Relaxed surfaces of Na3LiHf2S6 (C2/m)

Miller indices refer to the conventional cell with roughly a = 6.6 Å, b = 11.4 Å, c = 6.8 Å, beta = 108.0°. A slab's termination, or an adsorbate's site, needn't be the most stable one. Unless it was free, the lattice is the bulk crystal's, which may come from another functional.

A (131) slab (8 Hf, 4 Li, 12 Na and 24 S atoms), relaxed in r2SCAN with the first 24 atoms held:
48
Lattice="8.6552 0 0 3.4898 10.2071 0 0 0 23.5439" pbc="T T F"
S 9.409 2.776 10.229
S 6.071 9.2 10.245
Na 8.752 8.481 10.327
Na 0 0 10.408
Hf 6.918 3.408 10.424
S 4.541 4.345 10.364
Li 1.745 5.104 10.408
Hf 5.227 6.799 10.391
Na 3.393 1.726 10.488
S 7.604 5.862 10.451
S 6.074 1.007 10.571
S 2.736 7.431 10.587
S 7.012 3.25 12.973
S 5.185 7.034 12.957
Hf 6.168 0.85 13.12
Na 1.038 2.531 13.056
Na 4.431 4.258 13.136
S 8.973 8.603 13.093
Li 6.176 9.361 13.136
Na 7.824 5.984 13.217
Hf 2.694 7.665 13.153
S 12.035 10.12 13.18
S 3.677 1.482 13.315
S 1.85 5.265 13.299
S 10.232 4.766 7.197
S 0.309 0.13 7.278
Na 11.054 7.705 7.436
S 8.39 8.76 7.383
Na 4.292 4.243 7.523
Na 7.765 5.958 7.542
S 3.229 1.63 7.722
Hf 9.507 2.573 7.816
S 5.136 7.012 7.841
Hf 6.094 9.386 7.85
Li 5.674 0.885 7.888
S 6.995 3.109 7.877
S 6.091 1.149 15.667
Hf 3.579 1.685 15.728
Li 7.412 3.373 15.656
Hf 1.827 5.079 15.694
S 2.785 7.453 15.703
S 1.202 2.628 15.822
Na 0.139 0.015 16.021
Na 8.811 8.506 16.002
Na 5.522 6.76 16.108
S 8.186 5.705 16.161
S 4.123 4.128 16.266
S 6.344 9.699 16.347

A (10-1) slab (8 Hf, 4 Li, 12 Na and 24 S atoms), relaxed in r2SCAN with the first 24 atoms held:
48
Lattice="7.8427 0 0 0 11.3991 0 0 0 23.4457" pbc="T T F"
S 1.955 2.043 10.223
S 5.533 5.7 10.196
S 1.955 9.356 10.223
Na 3.827 0 10.375
Li 7.748 0 10.375
Hf 3.827 3.776 10.375
Na 7.748 3.912 10.375
Na 7.748 7.487 10.375
Hf 3.827 7.623 10.375
S 5.699 2.043 10.526
S 5.699 9.356 10.526
S 2.12 5.7 10.553
S 7.446 0 12.893
S 3.868 3.656 12.92
S 3.868 7.743 12.92
Na 1.819 1.788 13.071
Hf 5.74 1.923 13.071
Li 1.819 5.7 13.071
Na 5.74 5.7 13.071
Hf 5.74 9.476 13.071
Na 1.819 9.611 13.071
S 4.034 0 13.249
S 7.612 3.656 13.222
S 7.612 7.743 13.222
S 3.393 0 7.2
S 0.128 3.608 7.355
S 0.128 7.791 7.355
Na 1.992 5.7 7.484
Na 5.835 1.815 7.554
Na 5.835 9.584 7.554
Li 6.528 5.7 7.743
Hf 1.819 1.938 7.838
S 3.75 3.568 7.832
S 3.75 7.831 7.832
Hf 1.819 9.461 7.838
S 0.124 0 7.856
S 5.816 2.132 15.613
Hf 7.748 3.761 15.608
S 1.6 5.7 15.589
Hf 7.748 7.638 15.608
S 5.816 9.267 15.613
Li 3.039 0 15.703
Na 3.731 3.884 15.892
Na 3.731 7.515 15.892
Na 7.574 0 15.962
S 1.596 2.092 16.091
S 1.596 9.307 16.091
S 6.174 5.7 16.246

A (021) slab (12 Hf, 6 Li, 18 Na and 36 S atoms), relaxed in r2SCAN:
72
Lattice="8.6552 0 0 -1.883 13.0903 0 0 0 27.7656" pbc="T T F"
Na 8.572 0.135 7.61
S 6.071 0.96 8.129
S 5.181 7.498 8.144
Na 2.413 8.266 8.288
Na 3.402 1.763 8.371
S 0.707 2.593 8.517
S -0.225 9.321 8.533
S 4.702 3.981 9.122
S 3.77 10.528 9.097
Hf 7.056 2.971 9.295
Hf 6.143 9.463 9.27
Li 1.407 4.519 9.981
S 7.651 5.307 10.007
S 6.671 11.902 10.016
Li 0.461 11.07 10.053
Hf 5.246 6.122 10.199
Hf 4.239 12.638 10.238
S 3.638 0.091 10.713
S 2.724 6.621 10.7
Na 0.116 7.73 10.902
Na 1.034 1.196 10.996
S 6.985 1.832 11.396
S 6.086 8.371 11.399
Na 4.373 2.754 11.698
Na 3.436 9.263 11.679
S 1.816 3.576 12.341
S 0.878 10.12 12.353
Na 7.804 4.33 12.629
Na 6.864 10.855 12.636
S 5.168 5.316 12.699
S 4.215 11.846 12.698
Hf 2.721 5.849 13.147
Hf 1.756 12.369 13.171
S 0.328 6.703 13.545
S 1.262 0.154 13.565
Li 7.118 0.826 13.883
Li 6.176 7.372 13.883
S 4.318 1.499 14.201
S 3.369 8.04 14.221
Hf 1.941 2.374 14.595
Hf 0.976 8.894 14.619
S 8.137 2.897 15.067
Na 5.488 3.888 15.13
S 7.184 9.428 15.066
Na 4.548 10.414 15.137
S 2.819 4.623 15.413
S 1.881 11.167 15.425
Na 0.261 5.48 16.087
Na -0.676 11.99 16.068
S 6.266 6.372 16.366
S 5.367 12.911 16.37
Na 4.546 0.457 16.769
Na 3.581 7.013 16.864
S 1.942 1.562 17.053
S 0.973 8.122 17.065
Hf 8.114 2.105 17.528
Hf 7.107 8.621 17.567
Li 3.236 3.673 17.713
S 5.681 2.841 17.75
S 4.702 9.436 17.758
Li 2.29 10.224 17.785
Hf 6.209 5.28 18.496
Hf 5.296 11.772 18.471
S -1.005 10.762 18.644
S -0.073 4.215 18.668
S 3.922 5.422 19.233
S 2.99 12.15 19.248
Na 0.295 12.98 19.395
Na 1.284 6.477 19.478
S 8.165 0.693 19.637
S 7.171 7.245 19.621
Na 5.663 1.518 20.155

A (001) slab (8 Hf, 4 Li, 12 Na and 24 S atoms), relaxed in r2SCAN with the first 18 atoms held:
48
Lattice="6.5891 0 0 -0.0469 11.4396 0 0 0 27.7921" pbc="T T F"
S 2.109 3.651 12.137
S 5.644 5.701 12.137
S 5.38 9.371 12.137
S 2.326 11.421 12.137
S 5.353 2.131 12.193
S 2.035 7.851 12.193
Na 4.522 0 13.896
Na 1.026 1.794 13.896
Li 4.41 3.757 13.896
Na 1.204 5.72 13.896
Na 4.297 7.514 13.896
Li 1.092 9.477 13.896
S 3.467 5.382 15.599
S 0.149 11.102 15.599
S 3.175 1.812 15.655
S 0.121 3.863 15.655
S 6.447 7.532 15.655
S 3.392 9.583 15.655
Na 2.315 4.113 7.824
Na 5.58 9.648 7.803
Li 5.593 1.738 8.498
S 4.195 0.023 9.209
S 1.177 2.087 9.219
S 4.495 3.599 9.229
S 0.825 5.739 9.237
S 4.437 7.783 9.249
S 1.199 9.323 9.23
Hf 3.262 1.879 10.745
Hf 0.004 3.898 10.708
Na 3.261 5.752 10.683
Hf 6.538 7.648 10.652
Hf 3.253 9.487 10.678
Na -0.019 11.409 10.746
Na 5.521 1.825 17.046
Hf 2.239 11.355 17.047
Hf 2.248 3.747 17.114
Hf 5.552 5.585 17.14
Na 2.241 7.481 17.109
Hf 5.497 9.335 17.084
S 1.064 5.451 18.543
S 1.353 1.771 18.583
S 4.302 3.911 18.562
S 4.677 7.495 18.556
S 1.006 9.635 18.563
S 4.325 11.146 18.573
Li 6.545 0.056 19.294
Na 6.51 3.585 19.989
Na 3.187 9.121 19.968
